Relaxed structures from a DFT study of a free-standing (01-11) film of 4 cation layers cut from hexagonal (P-3m1) La2O3; indexed on a 3.9 × 3.9 × 6.1 Å cell, bare

They can include metastable forms, forms that only their symmetry keeps from distorting, and reference structures, such as a clean host or a free molecule. Many lattices were held, and may come from another functional. Learned potentials proposed many of the starting structures, and made any amorphous part.

A film (8 La and 12 O atoms), relaxed in r2SCAN+rVV10:
20
Lattice="3.9274 0 0 1.9637 6.9654 0 0 0 24.6" pbc="T T F"
O 3.925 6.922 6.99
La 3.925 1.058 7.6
O 1.959 3.084 8.033
La 3.925 4.849 8.145
O 1.961 5.978 8.792
O 3.923 1.569 9.891
La 1.96 2.736 10.517
O 3.926 4.634 10.641
La 1.961 6.447 11.069
O 1.96 0.573 11.797
O 1.961 3.409 12.803
La 3.925 4.501 13.531
O 1.961 6.313 13.959
La 1.962 1.246 14.083
O 3.925 2.412 14.709
O 3.925 4.97 15.808
La 1.961 6.098 16.455
O 1.96 0.897 16.567
La 3.926 2.924 17
O 1.961 4.025 17.61
